Relaxed structures from a DFT study of these cases:
- tetrakis(tert-butoxo)hafnium adsorbed on a full inhibitor layer of butylphosphonic acid (bound by BuPO3H2 → PC4H10O3* + ½ H2; 5.4 per nm²) on bare Cu(111)
- the reaction Hf(OtBu)4 → C16H35HfO4* + H* (by C-H scission; Hf(OtBu)4 = tetrakis(tert-butoxo)hafnium) at a full inhibitor layer of butylphosphonic acid (bound by BuPO3H2 → PC4H10O3* + ½ H2; 5.4 per nm²) on bare Cu(111)
- the reaction Hf(OtBu)4 → Hf(OtBu)3* + OtBu* (Hf(OtBu)4 = tetrakis(tert-butoxo)hafnium) at a full inhibitor layer of butylphosphonic acid (bound by BuPO3H2 → PC4H10O3* + ½ H2; 5.4 per nm²) on bare Cu(111)
- tetrakis(tert-butoxo)hafnium adsorbed on a full inhibitor layer of butylphosphonic acid (bound by BuPO3H2 → PC4H10O3* + ½ H2; 5.4 per nm²), less one molecule per cell, on bare Cu(111)
- the reaction [C4H9O3P]H* + Hf(OtBu)4 → [C4H9O3P]Hf(OtBu)3* + tBuOH (Hf(OtBu)4 = tetrakis(tert-butoxo)hafnium) at a full inhibitor layer of butylphosphonic acid (bound by BuPO3H2 → PC4H10O3* + ½ H2; 5.4 per nm²), less one molecule per cell, on bare Cu(111)
- the reaction Hf(OtBu)4 → C16H35HfO4* + H* (by C-H scission; Hf(OtBu)4 = tetrakis(tert-butoxo)hafnium) at a full inhibitor layer of butylphosphonic acid (bound by BuPO3H2 → PC4H10O3* + ½ H2; 5.4 per nm²), less one molecule per cell, on bare Cu(111)
- the reaction Hf(OtBu)4 → Hf(OtBu)3* + OtBu* (Hf(OtBu)4 = tetrakis(tert-butoxo)hafnium) at a full inhibitor layer of butylphosphonic acid (bound by BuPO3H2 → PC4H10O3* + ½ H2; 5.4 per nm²), less one molecule per cell, on bare Cu(111)

They can include metastable forms and reference structures, such as a clean host or a free molecule. Learned potentials proposed many of the starting structures, and made any amorphous part.

A slab (C48Cu108H116HfO28P8), relaxed in r2SCAN+rVV10 with the first 54 atoms held:
309
Lattice="13.0813 0 0 -6.5407 11.3288 0 0 0 37.5" pbc="T T F"
Cu 2.907 0 6
Cu 7.267 0 6
Cu 11.628 0 6
Cu 0.727 1.259 6
Cu 5.087 1.259 6
Cu 9.448 1.259 6
Cu -1.454 2.518 6
Cu 2.907 2.518 6
Cu 7.267 2.518 6
Cu 0.727 3.776 6
Cu 5.087 3.776 6
Cu 9.448 3.776 6
Cu -1.454 5.035 6
Cu 2.907 5.035 6
Cu 7.267 5.035 6
Cu -3.634 6.294 6
Cu 0.727 6.294 6
Cu 5.087 6.294 6
Cu -1.454 7.553 6
Cu 2.907 7.553 6
Cu 7.267 7.553 6
Cu -3.634 8.811 6
Cu 0.727 8.811 6
Cu 5.087 8.811 6
Cu -5.814 10.07 6
Cu -1.453 10.07 6
Cu 2.907 10.07 6
Cu 1.454 0 8.056
Cu 5.814 0 8.056
Cu 10.174 0 8.056
Cu -0.727 1.259 8.056
Cu 3.634 1.259 8.056
Cu 7.994 1.259 8.056
Cu 1.454 2.518 8.056
Cu 5.814 2.518 8.056
Cu 10.174 2.518 8.056
Cu -0.727 3.776 8.056
Cu 3.634 3.776 8.056
Cu 7.994 3.776 8.056
Cu -2.907 5.035 8.056
Cu 1.454 5.035 8.056
Cu 5.814 5.035 8.056
Cu -0.727 6.294 8.056
Cu 3.634 6.294 8.056
Cu 7.994 6.294 8.056
Cu -2.907 7.553 8.056
Cu 1.454 7.553 8.056
Cu 5.814 7.553 8.056
Cu -5.087 8.811 8.056
Cu -0.727 8.811 8.056
Cu 3.634 8.811 8.056
Cu -2.907 10.07 8.056
Cu 1.454 10.07 8.056
Cu 5.814 10.07 8.056
Cu 4.348 0.01 10.135
Cu 2.189 1.239 10.092
Cu 10.877 1.238 10.094
Cu 6.533 1.263 10.146
Cu -0.019 2.497 10.078
Cu 4.363 2.497 10.084
Cu 8.729 2.506 10.144
Cu 2.166 3.76 10.091
Cu 6.552 3.768 10.124
Cu -0.006 4.999 10.123
Cu 4.353 5.034 10.09
Cu 8.718 5.003 10.088
Cu -2.182 6.252 10.086
Cu 6.526 6.283 10.113
Cu -0.002 7.52 10.072
Cu 8.712 7.563 10.088
Cu -2.209 8.811 10.083
Cu 2.169 8.766 10.081
Cu 4.363 10.038 10.086
Cu -0.011 10.067 10.062
Cu 2.164 11.317 10.072
Cu 6.528 11.287 10.079
Cu 10.902 3.757 10.162
Cu 2.164 6.276 10.158
Cu 4.333 7.523 10.162
Cu 6.518 8.802 10.157
Cu -4.387 10.058 10.173
Cu 0.733 1.197 12.016
Cu -3.605 6.31 12.025
Cu -1.473 7.538 12.027
Cu 0.682 8.79 12.031
Cu 2.887 10.009 12.014
Cu 9.426 1.169 12.144
Cu 11.626 2.444 12.141
Cu 2.9 2.465 12.079
Cu 0.727 3.662 12.13
Cu 5.113 3.769 12.051
Cu 2.888 5.022 12.117
Cu 7.289 5.022 12.132
Cu 7.271 7.574 12.111
Cu -1.456 10.063 12.074
Cu 0.727 11.293 12.111
Cu 5.047 11.265 12.071
Cu 2.906 0.006 12.179
Cu 5.132 1.238 12.229
Cu 7.286 2.531 12.182
Cu 9.506 3.736 12.211
Cu -1.458 5.009 12.213
Cu 0.692 6.238 12.161
Cu 5.094 6.25 12.184
Cu -3.61 8.811 12.208
Cu 5.039 8.771 12.184
Cu 2.826 7.515 12.276
Cu 7.232 10.05 12.271
O 3.659 3.56 13.654
O 8.291 6.1 13.701
O 11.801 0.91 13.82
O -0.33 5.653 13.921
O 0.278 9.331 13.88
O 2.769 0.093 14.135
O 8.83 0.469 14.091
O 7.755 2.749 14.082
O 4.54 8.607 14.095
O 0.671 3.346 14.165
O 5.27 6.179 14.218
O -3.193 8.954 14.222
O 5.155 1.644 14.297
O 10.074 4.414 14.268
O 1.979 7.501 14.298
O 6.819 10.32 14.332
P 4.441 2.891 14.806
P 9.243 5.586 14.801
P 12.603 0.187 14.911
P 8.438 1.698 14.936
P 0.356 4.666 14.874
H 5.411 4.852 14.908
H 1.861 6.215 14.934
P 5.179 7.527 14.946
H -3.012 7.649 14.852
P 1.166 8.649 14.913
H 2.281 10.502 14.946
H 5.021 0.264 14.972
H 0.618 2.053 14.989
H 6.775 8.931 14.96
P -3.202 10.299 14.971
H 9.973 3.158 15.075
O -2.876 6.722 15.272
O 5.449 3.944 15.373
O 1.681 5.312 15.405
O 6.624 8.008 15.361
O -1.738 10.7 15.396
O 0.486 1.235 15.571
O 9.715 2.326 15.605
O 2.134 9.706 15.553
H 2.618 1.82 15.855
H -0.506 7.323 15.917
H 4.307 10.291 15.909
H 6.777 0.395 15.974
H 7.61 4.358 15.986
H -1.361 3.571 16.056
C 3.367 2.539 16.187
C 8.277 5.181 16.247
H 3.388 6.712 16.203
C 7.425 1.196 16.329
C -0.631 4.332 16.337
C 0.147 8.121 16.283
H -4.968 9.533 16.325
C 5.008 11.041 16.28
H 2.857 3.488 16.382
H 7.651 6.07 16.385
H 10.975 0.618 16.496
H 6.781 2.054 16.541
C 4.284 7.268 16.478
H -0.5 8.987 16.458
C -4.044 10.067 16.536
H -1.191 5.245 16.559
H 3.948 8.247 16.83
H -4.327 11.058 16.899
H 5.473 5.598 17.179
H -2.828 8.387 17.175
H 4.517 1.061 17.268
H 0.704 2.948 17.316
H 6.23 9.605 17.342
C 4.077 2.047 17.449
H 9.671 3.996 17.398
H 1.474 6.835 17.403
H 2.33 11.299 17.378
C 9.058 4.891 17.527
C 5.721 10.552 17.543
C 8.134 0.743 17.605
C 0.156 3.86 17.561
C 5.024 6.511 17.581
C 0.87 7.73 17.569
C -3.253 9.302 17.599
H 4.905 2.721 17.701
H 9.741 5.721 17.744
H 0.9 4.614 17.84
H 6.497 11.27 17.835
H 1.562 8.528 17.862
H -2.409 9.91 17.944
H 5.846 7.124 17.968
H 8.676 1.583 18.054
H 0.026 10.697 18.093
H 2.237 1.39 18.344
H 3.251 5.539 18.28
H -1.525 2.855 18.448
H 7.377 3.917 18.439
H -0.847 6.723 18.372
H 8.106 8.31 18.393
H 3.938 9.702 18.4
C 7.108 0.185 18.587
C 3.119 1.974 18.632
C -0.763 3.586 18.747
C 8.111 4.69 18.703
C 4.07 6.13 18.71
C -0.117 7.474 18.701
C 4.762 10.355 18.713
H 6.36 0.957 18.796
C -4.156 8.934 18.772
H 2.749 2.982 18.85
H 7.536 5.609 18.86
H -0.691 8.387 18.887
H -1.306 4.504 19.002
H 4.299 11.315 18.971
H 3.606 7.037 19.117
H -4.627 9.843 19.165
H 5.194 4.427 19.436
H -2.952 7.295 19.521
H 4.071 0.345 19.707
H 5.914 8.802 19.699
H 1.919 10.251 19.726
H 0.4 2.079 19.792
C 4.733 5.338 19.826
H 1.131 6.102 19.826
C 3.741 1.373 19.884
H 9.352 3.353 19.87
C -3.435 8.202 19.894
C 5.449 9.764 19.937
C 1.164 11.025 19.896
C -0.017 3.075 19.972
C 8.821 4.301 19.99
C 0.554 7.017 19.986
H 4.612 1.95 20.211
H 0.814 3.736 20.236
H 9.557 5.055 20.281
H 5.517 5.922 20.318
H -2.659 8.828 20.343
H 6.238 10.427 20.304
H 8.188 0.514 20.434
H 1.245 7.778 20.36
H 4.01 5.047 20.591
H 0.397 10.605 20.552
H 3.026 1.355 20.709
H -4.127 7.913 20.688
H -0.676 3.009 20.838
H 8.114 4.19 20.816
H -0.178 6.817 20.774
H 4.753 9.601 20.762
H 10.262 1.671 20.99
H 3.547 7.62 21.606
H 10.124 0.071 21.737
H -4.759 10.438 21.672
H 11.655 0.961 21.822
C 10.567 1.064 21.845
H 1.916 9.423 22.312
H 1.03 1.425 22.365
H 8.201 2.386 22.461
H 2.611 6.375 22.451
H -3.214 10.649 22.514
H 10.408 3.747 22.559
C 3.4 7.122 22.566
C -4.251 10.327 22.632
H 4.329 6.614 22.832
H -4.259 9.27 22.903
H 0.921 8.219 23.149
H 8.181 0.754 23.152
H 2.552 1.706 23.232
C 10.128 1.686 23.167
C 1.543 1.296 23.321
C 8.607 1.754 23.254
H -1.249 3.003 23.31
C 10.743 3.069 23.347
C 1.769 8.899 23.259
C 3.038 8.141 23.64
O 4.099 9.075 23.732
C -4.961 11.147 23.704
O 6.787 10.682 23.797
H 1.527 9.636 24.029
H 1.003 1.865 24.081
O 10.594 0.851 24.219
H 8.304 2.166 24.218
H 10.454 3.486 24.313
Hf 5.025 10.548 24.572
H 2.055 6.729 24.966
C 2.869 7.457 24.993
H -3.245 11.296 25.028
C -4.284 10.96 25.058
H 3.789 6.939 25.269
H -4.301 9.907 25.344
H 1.729 0.205 25.823
H 2.646 8.198 25.764
O 5.084 10.363 26.483
H 9.479 0.294 27.331
H 11.692 1.502 27.395
H 2.844 9.921 27.824
C 4.843 10.739 27.828
H 0.072 0.643 27.918
C 3.335 10.876 28.022
C 12.079 0.745 28.081
H 4.927 8.696 28.52
H 6.483 9.541 28.556
C 5.411 9.651 28.731
H 3.095 11.182 29.042
H 11.916 1.087 29.104
H 5.254 9.897 29.784

A slab (C48Cu108H116HfO28P8), relaxed in r2SCAN+rVV10 with the first 54 atoms held:
309
Lattice="13.0813 0 0 -6.5407 11.3288 0 0 0 37.5" pbc="T T F"
Cu 2.907 0 6
Cu 7.267 0 6
Cu 11.628 0 6
Cu 0.727 1.259 6
Cu 5.087 1.259 6
Cu 9.448 1.259 6
Cu -1.454 2.518 6
Cu 2.907 2.518 6
Cu 7.267 2.518 6
Cu 0.727 3.776 6
Cu 5.087 3.776 6
Cu 9.448 3.776 6
Cu -1.454 5.035 6
Cu 2.907 5.035 6
Cu 7.267 5.035 6
Cu -3.634 6.294 6
Cu 0.727 6.294 6
Cu 5.087 6.294 6
Cu -1.454 7.553 6
Cu 2.907 7.553 6
Cu 7.267 7.553 6
Cu -3.634 8.811 6
Cu 0.727 8.811 6
Cu 5.087 8.811 6
Cu -5.814 10.07 6
Cu -1.453 10.07 6
Cu 2.907 10.07 6
Cu 1.454 0 8.056
Cu 5.814 0 8.056
Cu 10.174 0 8.056
Cu -0.727 1.259 8.056
Cu 3.634 1.259 8.056
Cu 7.994 1.259 8.056
Cu 1.454 2.518 8.056
Cu 5.814 2.518 8.056
Cu 10.174 2.518 8.056
Cu -0.727 3.776 8.056
Cu 3.634 3.776 8.056
Cu 7.994 3.776 8.056
Cu -2.907 5.035 8.056
Cu 1.454 5.035 8.056
Cu 5.814 5.035 8.056
Cu -0.727 6.294 8.056
Cu 3.634 6.294 8.056
Cu 7.994 6.294 8.056
Cu -2.907 7.553 8.056
Cu 1.454 7.553 8.056
Cu 5.814 7.553 8.056
Cu -5.087 8.811 8.056
Cu -0.727 8.811 8.056
Cu 3.634 8.811 8.056
Cu -2.907 10.07 8.056
Cu 1.454 10.07 8.056
Cu 5.814 10.07 8.056
Cu 4.349 0.009 10.138
Cu 2.19 1.238 10.091
Cu 10.877 1.238 10.091
Cu -0.018 2.497 10.077
Cu 4.364 2.495 10.084
Cu 8.728 2.508 10.14
Cu 2.167 3.759 10.092
Cu 6.55 3.768 10.122
Cu -0.005 4.999 10.122
Cu 4.352 5.032 10.09
Cu 8.718 5.005 10.087
Cu -2.182 6.253 10.087
Cu 6.527 6.284 10.111
Cu -0.002 7.52 10.071
Cu 8.713 7.563 10.089
Cu -2.207 8.813 10.086
Cu 2.169 8.764 10.081
Cu 4.364 10.037 10.084
Cu -0.009 10.071 10.067
Cu 2.163 11.317 10.072
Cu 6.529 11.286 10.078
Cu 6.533 1.262 10.15
Cu 10.903 3.757 10.159
Cu 2.165 6.275 10.16
Cu 4.333 7.522 10.161
Cu 6.518 8.801 10.156
Cu -4.386 10.057 10.173
Cu 0.734 1.194 12.014
Cu -3.604 6.31 12.027
Cu -1.47 7.538 12.029
Cu 0.689 8.791 12.029
Cu 2.89 10.008 12.012
Cu 9.429 1.178 12.133
Cu 11.627 2.441 12.138
Cu 2.9 2.463 12.08
Cu 0.727 3.659 12.129
Cu 5.108 3.765 12.053
Cu 2.888 5.018 12.119
Cu 7.289 5.024 12.13
Cu 7.271 7.574 12.109
Cu -1.449 10.065 12.079
Cu 0.736 11.299 12.126
Cu 5.045 11.264 12.067
Cu 2.906 0.003 12.18
Cu 5.132 1.238 12.235
Cu 7.285 2.539 12.177
Cu 9.508 3.739 12.208
Cu -1.456 5.009 12.21
Cu 0.695 6.235 12.161
Cu 5.094 6.244 12.179
Cu -3.608 8.809 12.209
Cu 5.039 8.767 12.184
Cu 2.828 7.512 12.281
Cu 7.229 10.049 12.269
O 3.641 3.554 13.665
O 8.283 6.093 13.701
O 11.767 0.9 13.822
O -0.345 5.636 13.919
O 0.223 9.267 13.879
O 2.746 0.079 14.135
O 8.739 0.458 14.065
O 7.711 2.758 14.087
O 4.523 8.575 14.091
O 0.653 3.328 14.163
O 5.281 6.155 14.21
O -3.215 8.939 14.227
O 5.131 1.636 14.307
O 10.054 4.395 14.267
O 1.964 7.476 14.307
O 6.791 10.311 14.327
P 4.414 2.88 14.82
P 9.229 5.57 14.802
P 12.572 0.174 14.909
P 8.386 1.691 14.925
P 0.335 4.646 14.874
H 5.399 4.832 14.918
H 1.842 6.194 14.942
P 5.173 7.5 14.941
H -3.025 7.631 14.856
P 1.134 8.617 14.911
H 2.215 10.493 14.921
H 4.995 0.257 14.975
H 0.593 2.036 14.992
H 6.755 8.922 14.955
P -3.224 10.285 14.972
H 9.947 3.126 15.052
O -2.885 6.702 15.272
O 5.413 3.934 15.402
O 1.656 5.292 15.414
O 6.613 7.998 15.357
O -1.759 10.688 15.395
O 2.092 9.696 15.531
O 0.453 1.22 15.575
O 9.687 2.289 15.573
H 2.594 1.794 15.864
H -0.519 7.289 15.941
H 4.266 10.28 15.884
H 6.729 0.404 15.999
H -1.379 3.538 16.05
H 7.58 4.357 15.981
C 3.336 2.52 16.198
C 8.262 5.167 16.248
H 3.405 6.633 16.202
C 7.392 1.201 16.336
C -0.659 4.307 16.332
C 0.133 8.093 16.294
H -4.992 9.525 16.327
C 4.971 11.02 16.268
H 2.819 3.465 16.39
H 7.651 6.064 16.399
H 10.943 0.598 16.493
H -1.229 5.216 16.546
C 4.277 7.229 16.472
H -0.517 8.957 16.471
C -4.067 10.056 16.536
H 6.761 2.067 16.558
H 3.9 8.202 16.8
H -4.345 11.047 16.903
H 5.472 5.592 17.234
H -2.852 8.371 17.162
H 4.5 1.056 17.286
H 0.687 2.943 17.326
H 6.172 9.559 17.319
H 9.64 3.943 17.378
H 1.488 6.829 17.405
H 2.284 11.273 17.363
C 4.046 2.036 17.465
C 9.044 4.847 17.521
C 5.673 10.51 17.528
C 8.123 0.747 17.599
C 0.125 3.85 17.562
C 5.035 6.527 17.598
C 0.871 7.715 17.574
C -3.272 9.286 17.592
H 4.862 2.721 17.721
H 9.744 5.662 17.743
H 0.858 4.614 17.843
H 6.455 11.214 17.834
H 5.868 7.153 17.937
H 1.553 8.525 17.861
H -2.423 9.89 17.933
H 8.709 1.575 18.014
H -0.021 10.774 18.168
H 3.861 9.688 18.349
H 2.208 1.354 18.351
H -1.544 2.822 18.445
H 7.351 3.896 18.437
H 3.28 5.59 18.387
H -0.824 6.684 18.389
H 8.088 8.301 18.4
C 7.112 0.248 18.626
C 3.083 1.948 18.644
C -0.798 3.57 18.743
C 8.101 4.652 18.703
C -0.104 7.446 18.712
C 4.699 10.311 18.686
H 6.404 1.053 18.848
C 4.101 6.213 18.764
C -4.162 8.913 18.773
H 2.7 2.951 18.863
H 7.546 5.58 18.874
H -0.69 8.351 18.9
H -1.362 4.479 18.981
H 4.26 11.276 18.964
H 3.636 7.142 19.118
H -4.618 9.821 19.187
H -2.961 7.252 19.473
H 5.237 4.563 19.594
H 5.807 8.707 19.637
H 4.062 0.332 19.714
H 1.887 10.255 19.739
H 0.392 2.105 19.817
H 1.177 6.097 19.827
C 3.708 1.351 19.897
H 9.322 3.279 19.858
C 4.784 5.503 19.923
C -3.426 8.158 19.868
C 5.36 9.671 19.898
C 1.196 11.084 19.92
C -0.055 3.089 19.982
C 8.81 4.237 19.984
C 0.584 7.001 19.992
H 4.564 1.943 20.232
H 0.751 3.777 20.251
H 9.562 4.975 20.278
H -2.632 8.771 20.306
H 6.156 10.307 20.294
H 8.299 0.551 20.413
H 5.578 6.118 20.356
H 1.262 7.774 20.361
H 0.433 10.735 20.621
H 2.99 1.313 20.719
H 4.074 5.272 20.72
H -4.103 7.866 20.671
H 4.648 9.499 20.708
H -0.723 3.011 20.84
H 8.104 4.134 20.811
H -0.14 6.786 20.783
H 10.439 1.56 21.105
H -5.103 10.346 21.847
H 3.673 11.304 21.86
H 11.779 0.802 21.986
C 10.696 0.95 21.975
H 3.443 7.716 21.955
H 6.705 8.189 21.998
H 1.671 9.469 22.358
H 8.365 2.369 22.496
H 2.326 6.436 22.458
H -3.66 9.625 22.578
H 10.616 3.645 22.653
H 8.08 7.345 22.741
C 3.066 7.156 22.814
C -4.607 10.124 22.794
C 7.2 7.959 22.944
H 0.504 8.246 22.89
H 8.259 0.747 23.201
C 1.31 8.905 23.221
C 10.24 1.602 23.277
C 8.72 1.731 23.308
H 3.9 6.61 23.258
H -4.397 11.066 23.304
H -1.095 2.858 23.464
C 10.9 2.965 23.46
H 6.509 7.378 23.559
C 7.579 9.249 23.666
C 2.454 8.107 23.838
O 6.391 9.97 23.93
H 0.909 9.609 23.952
O 3.451 9.019 24.246
H 8.401 2.162 24.258
O 10.634 0.769 24.354
H 10.593 3.403 24.411
H 1.206 6.612 24.798
H -3.89 8.382 24.836
Hf 4.723 10.326 24.826
C -4.817 8.937 24.994
C 1.975 7.339 25.066
H 2.811 6.808 25.525
H -4.584 9.862 25.524
H 7.604 8.337 25.625
H 1.559 8.031 25.801
O 4.947 10.227 26.727
H 5.612 8.016 28.011
H 3.192 8.706 27.966
C 4.878 10.044 28.126
H 6.879 9.238 28.213
H 2.751 10.409 28.18
H 12.795 0.333 28.509
H 11.093 0.82 28.475
C 5.87 8.951 28.513
C 3.454 9.631 28.484
C 11.784 0.037 28.793
H 5.861 8.78 29.591
H 3.349 9.469 29.558
H 5.197 11.28 29.881

A slab (C48Cu108H116HfO28P8), relaxed in r2SCAN+rVV10 with the first 54 atoms held:
309
Lattice="13.0813 0 0 -6.5407 11.3288 0 0 0 37.5" pbc="T T F"
Cu 2.907 0 6
Cu 7.267 0 6
Cu 11.628 0 6
Cu 0.727 1.259 6
Cu 5.087 1.259 6
Cu 9.448 1.259 6
Cu -1.454 2.518 6
Cu 2.907 2.518 6
Cu 7.267 2.518 6
Cu 0.727 3.776 6
Cu 5.087 3.776 6
Cu 9.448 3.776 6
Cu -1.454 5.035 6
Cu 2.907 5.035 6
Cu 7.267 5.035 6
Cu -3.634 6.294 6
Cu 0.727 6.294 6
Cu 5.087 6.294 6
Cu -1.454 7.553 6
Cu 2.907 7.553 6
Cu 7.267 7.553 6
Cu -3.634 8.811 6
Cu 0.727 8.811 6
Cu 5.087 8.811 6
Cu -5.814 10.07 6
Cu -1.453 10.07 6
Cu 2.907 10.07 6
Cu 1.454 0 8.056
Cu 5.814 0 8.056
Cu 10.174 0 8.056
Cu -0.727 1.259 8.056
Cu 3.634 1.259 8.056
Cu 7.994 1.259 8.056
Cu 1.454 2.518 8.056
Cu 5.814 2.518 8.056
Cu 10.174 2.518 8.056
Cu -0.727 3.776 8.056
Cu 3.634 3.776 8.056
Cu 7.994 3.776 8.056
Cu -2.907 5.035 8.056
Cu 1.454 5.035 8.056
Cu 5.814 5.035 8.056
Cu -0.727 6.294 8.056
Cu 3.634 6.294 8.056
Cu 7.994 6.294 8.056
Cu -2.907 7.553 8.056
Cu 1.454 7.553 8.056
Cu 5.814 7.553 8.056
Cu -5.087 8.811 8.056
Cu -0.727 8.811 8.056
Cu 3.634 8.811 8.056
Cu -2.907 10.07 8.056
Cu 1.454 10.07 8.056
Cu 5.814 10.07 8.056
Cu 4.349 0.012 10.123
Cu 2.199 1.233 10.121
Cu 6.524 1.274 10.098
Cu 10.859 1.266 10.114
Cu -0.014 2.508 10.112
Cu 4.357 2.5 10.089
Cu 8.693 2.498 10.139
Cu 6.541 3.742 10.135
Cu -2.177 3.769 10.145
Cu 2.158 3.755 10.105
Cu -0.012 5.008 10.104
Cu 4.358 5.021 10.106
Cu 8.705 4.979 10.104
Cu 6.534 6.238 10.121
Cu -2.17 6.279 10.111
Cu 2.185 6.274 10.1
Cu 4.35 7.509 10.101
Cu 8.713 7.53 10.065
Cu -0.027 7.573 10.122
Cu -2.203 8.797 10.072
Cu 2.167 8.779 10.124
Cu 6.553 8.8 10.087
Cu 0.009 10.07 10.087
Cu 4.355 10.062 10.061
Cu 2.179 11.327 10.084
Cu 6.533 11.3 10.094
Cu -4.38 10.063 10.16
Cu 7.231 0.016 12.03
Cu 9.405 6.246 12.045
Cu 0.731 6.322 12.049
Cu 5.091 8.777 12.02
Cu -1.455 10.061 12.028
Cu 0.765 1.221 12.056
Cu 2.873 2.472 12.115
Cu 9.508 3.73 12.141
Cu 5.065 3.773 12.064
Cu 2.87 5.038 12.115
Cu 7.257 7.523 12.076
Cu -3.685 8.72 12.099
Cu 2.953 10.02 12.059
Cu 5.052 11.302 12.057
Cu 5.098 1.242 12.158
Cu 9.381 1.243 12.174
Cu 11.652 2.464 12.162
Cu 0.706 3.773 12.185
Cu 7.277 4.971 12.185
Cu -1.449 5.073 12.19
Cu 5.099 6.275 12.182
Cu 2.893 7.515 12.205
Cu -1.45 7.564 12.172
Cu 0.709 8.825 12.217
Cu -3.644 11.261 12.241
Cu 7.203 10.025 12.267
O 8.106 0.669 13.777
O 11.564 1.036 13.849
O 3.506 3.442 13.784
O -2.507 8.408 13.809
O 5.351 1.73 14.044
O 9.583 3.289 14.083
O 7.357 4.544 14.116
O -3.558 10.701 14.147
O -1.272 5.493 14.202
O 5.267 6.353 14.159
O 0.587 3.765 14.256
O 3.047 7.575 14.346
O 0.569 9.674 14.256
O 3.044 10.068 14.305
O 6.489 10.299 14.311
H 3.012 9.041 14.413
H 0.69 2.265 14.635
P 1.627 10.719 14.606
P 12.618 0.373 14.741
O 0.834 1.271 14.744
H 1.566 6.469 14.698
P 4.468 2.733 14.765
P -2.89 9.514 14.812
H 6.031 4.237 14.929
P 8.647 4.194 14.859
H -2.756 5.577 14.859
P -0.083 4.931 14.973
P 4.375 7.178 15.048
H 5.622 9.075 14.966
H -0.754 9.826 15.058
O 9.402 5.533 15.242
O 0.956 6.058 15.348
O 5.317 3.823 15.506
H -4.653 8.147 15.556
O 5.094 8.477 15.573
O -1.601 9.953 15.592
H 2.989 1.171 15.711
C 3.6 1.974 16.131
H 7.55 2.574 16.146
C -3.946 8.802 16.077
H 3.649 5.343 16.322
H 1.068 8.242 16.334
C 11.994 0.332 16.425
C 8.108 3.475 16.418
C 1.614 11.114 16.353
H 4.497 11.13 16.391
H 8.877 0.6 16.465
H -1.427 3.71 16.464
H -4.531 9.61 16.521
H 7.168 0.207 16.571
H 5.315 0.809 16.642
H 2.926 2.72 16.564
C -0.626 4.44 16.606
C 3.938 6.364 16.579
H 11.783 1.371 16.705
H -2.46 7.349 16.672
H 7.364 4.171 16.821
H 3.046 6.87 16.958
H 9.874 2.445 17.126
H -1.085 5.329 17.054
C -3.17 8.033 17.149
H 2.939 9.582 17.124
C 4.59 1.436 17.166
H 0.775 2.896 17.163
H 5.973 5.976 17.186
H -0.088 9.216 17.189
H 6.517 9.951 17.159
C 0.924 8.811 17.254
C 1.927 9.962 17.318
H 0.846 0.139 17.368
H 1.375 4.529 17.406
C 6.394 11.004 17.43
C 9.148 3.184 17.488
C 0.486 3.897 17.504
H 8.492 6.467 17.505
H 5.145 2.265 17.619
C 5.052 6.383 17.619
H 9.713 4.094 17.712
H -2.568 8.739 17.732
H -3.186 11.123 17.791
H 5.274 7.422 17.885
C -4.08 7.244 18.084
C 3.939 0.597 18.256
H 0.385 6.993 18.303
H 1.939 10.375 18.332
C 0.998 7.885 18.459
H 8.218 7.905 18.473
H 7.93 1.758 18.558
H 4.614 4.539 18.639
H -0.872 10.665 18.646
H 2.023 7.552 18.65
H 3.23 1.209 18.825
C 8.496 2.674 18.772
C 4.694 5.607 18.878
H -2.514 5.966 18.88
H 4.864 10.689 18.917
C 5.882 11.093 18.863
C 0.087 3.841 18.975
H -0.812 3.225 19.092
H 7.758 3.415 19.108
H 12.352 0.819 19.155
H 3.701 5.919 19.226
C -3.312 6.622 19.243
C -1.564 11.314 19.187
H -0.188 4.849 19.306
H 0.649 8.397 19.357
H 10.183 1.596 19.62
H 1.407 2.247 19.625
H 6.72 5.55 19.643
H 6.828 9.283 19.576
H 5.587 0.782 19.652
H 2.137 3.855 19.68
C 1.209 3.299 19.849
C 6.78 10.344 19.836
H -5.28 10.736 19.813
C 9.504 2.41 19.88
H 9.121 6.026 19.891
H -2.841 7.392 19.861
C 5.718 5.832 19.979
H -2.018 10.727 19.989
H 10.099 3.303 20.091
H 5.755 6.888 20.263
O 1.322 10.43 20.646
H 9.003 2.124 20.814
H 0.963 3.372 20.909
H 5.493 5.255 20.876
H 6.408 10.413 20.859
H 2.349 7.763 20.964
H 4.506 2.056 21.203
Cu 6.999 0.628 21.294
H 12.336 1.241 21.636
H 7.923 4.434 21.637
O 3.663 10.231 21.667
P 2.132 9.926 21.844
C 1.991 8.144 21.927
H 4.925 3.573 22.015
H 10.415 4.553 22.042
H 0.923 7.914 21.977
H 3.15 5.633 22.072
C 4.487 2.586 22.159
H -1.199 2.803 22.339
H 7.79 6.056 22.344
H 3.885 10.995 22.321
H 0.672 5.637 22.392
H -1.85 11.204 22.448
C -0.69 1.857 22.536
H 3.443 2.71 22.457
C 7.78 4.987 22.568
H 0.363 2.063 22.745
O 6.636 1.691 22.772
H -2.828 6.129 22.83
H 6.799 4.725 22.967
C -2.849 5.05 22.998
C 2.733 5.972 23.028
H 3.805 7.843 23.036
C 2.767 7.501 23.076
H 5.962 10.515 23.139
C 5.262 1.814 23.218
C 1.34 5.382 23.217
O 1.672 10.572 23.163
O 10.401 0.793 23.347
H 1.376 4.293 23.276
C 4.682 0.416 23.399
C 8.877 4.624 23.563
C 11.744 1.138 23.714
H -2.039 4.794 23.683
H 3.649 0.466 23.754
Hf 8.486 1.331 23.77
O 8.864 3.227 23.762
H 3.399 5.584 23.806
H 2.358 7.848 24.03
C 5.944 11.165 24.016
H 0.883 5.748 24.141
H -1.268 11.176 24.119
H 0.435 0.041 24.312
H 5.693 3.566 24.409
C 5.264 2.571 24.54
H 11.139 2.925 24.769
H 8.623 6.381 24.815
H 5.448 10.631 24.828
H 4.246 2.681 24.916
C 8.632 5.293 24.913
C 11.728 2.027 24.952
H -0.339 2.321 25.228
H 5.854 2.039 25.289
H 7.672 4.971 25.321
O 8.134 0.957 25.612
H 9.416 5.011 25.619
H 0.301 9.977 25.569
H 2.823 9.958 25.603
H 11.283 1.495 25.795
C 0.287 10.505 26.525
C 2.788 10.443 26.581
H -0.595 11.148 26.559
C 8.097 0.009 26.675
H 3.696 11.035 26.708
H 0.208 9.771 27.33
H 2.768 9.674 27.356
C 8.086 0.79 27.983
H 7.215 1.446 28.022
H 8.984 1.406 28.058
H 8.054 0.114 28.84
